Relaxed surfaces of SiMgNa2S4 (I-42m)

Miller indices refer to the conventional cell with roughly a = 7.1 Å, c = 6.2 Å. A slab's termination, or an adsorbate's site, needn't be the most stable one. Unless it was free, the lattice is the bulk crystal's, which may come from another functional.

A (110) slab (6 Mg, 12 Na, 24 S and 6 Si atoms), relaxed in r2SCAN+rVV10:
48
Lattice="6.2265 0 0 0 10.0857 0 0 0 29.9485" pbc="T T F"
Na 6.214 2.438 7.899
Na 6.214 7.648 7.899
S 1.546 0 8.212
S 5.111 5.043 8.157
Si 2.995 0 9.806
S 4.335 1.674 9.827
Mg 3.209 5.043 9.777
S 4.335 8.412 9.827
S 1.381 3.375 10.016
Si 0.064 5.043 9.962
S 1.381 6.711 10.016
Mg 6.118 0 10.12
S 1.821 0 11.61
S 4.893 5.043 11.582
Na 3.135 2.548 12.369
Na 3.135 7.537 12.369
Na 0.034 2.58 12.522
Na 0.034 7.505 12.522
S 4.944 0 13.275
S 1.804 5.043 13.285
Si 0.031 0 14.974
Mg 3.14 0 14.974
S 1.337 1.692 14.974
S 4.429 3.351 14.974
Mg 0.005 5.043 14.974
Si 3.111 5.043 14.974
S 4.429 6.735 14.974
S 1.337 8.394 14.974
S 4.944 0 16.673
S 1.804 5.043 16.663
Na 0.034 2.58 17.427
Na 0.034 7.505 17.427
Na 3.135 2.548 17.58
Na 3.135 7.537 17.58
S 1.821 0 18.338
S 4.893 5.043 18.366
Mg 6.118 0 19.828
S 1.381 3.375 19.933
S 1.381 6.711 19.933
Si 0.064 5.043 19.987
Si 2.995 0 20.142
S 4.335 1.674 20.121
S 4.335 8.412 20.121
Mg 3.209 5.043 20.171
S 1.546 0 21.736
S 5.111 5.043 21.792
Na 6.214 2.438 22.049
Na 6.214 7.648 22.049

A (110) slab (3 Mg, 6 Na, 12 S and 3 Si atoms), relaxed in r2SCAN+rVV10 with the first 8 atoms held:
24
Lattice="5.9264 0 0 -2.6556 5.2982 0 0 0 29.121" pbc="T T F"
Na 3.781 1.325 12.453
Na -0.51 3.974 12.453
S 2.583 4.183 13.28
Si 0 0 14.974
S 2.13 0.225 14.974
S -0.753 2.005 14.974
Mg 1.635 2.649 14.974
S 2.583 4.183 16.668
Na 3.738 0.935 7.577
Na -0.839 3.761 7.577
S 0.768 1.245 8.124
Si 1.498 2.426 9.787
S 3.629 2.684 9.754
S 0.773 4.446 9.754
Mg 3.141 5.087 10.122
S 0.892 1.444 11.55
Na 3.967 1.324 17.824
Na -0.594 4.14 17.824
S 0.993 1.609 18.418
Si 1.728 2.798 20.087
S 3.844 3.049 20.052
S 1.003 4.802 20.052
Mg 0.111 0.18 20.367
S 1.118 1.811 21.838

A (100) slab (3 Mg, 6 Na, 12 S and 3 Si atoms), relaxed in r2SCAN+rVV10:
24
Lattice="6.2265 0 0 0 7.1317 0 0 0 24.3471" pbc="T T F"
S 1.299 1.295 7.332
S 4.927 5.836 7.332
Si 0 0 8.429
Mg 3.113 0 8.386
Na 0 3.566 8.619
Na 3.113 3.566 8.812
S 4.889 1.214 9.628
S 1.338 5.918 9.628
S 1.794 2.339 11.011
S 4.433 4.792 11.011
Na 0 0 12.174
Na 3.113 0 12.174
Mg 0 3.566 12.174
Si 3.113 3.566 12.174
S 4.433 2.339 13.337
S 1.794 4.792 13.337
S 1.338 1.214 14.719
S 4.889 5.918 14.719
Na 3.113 3.566 15.536
Na 0 3.566 15.728
Si 0 0 15.918
Mg 3.113 0 15.961
S 4.927 1.295 17.015
S 1.299 5.836 17.015
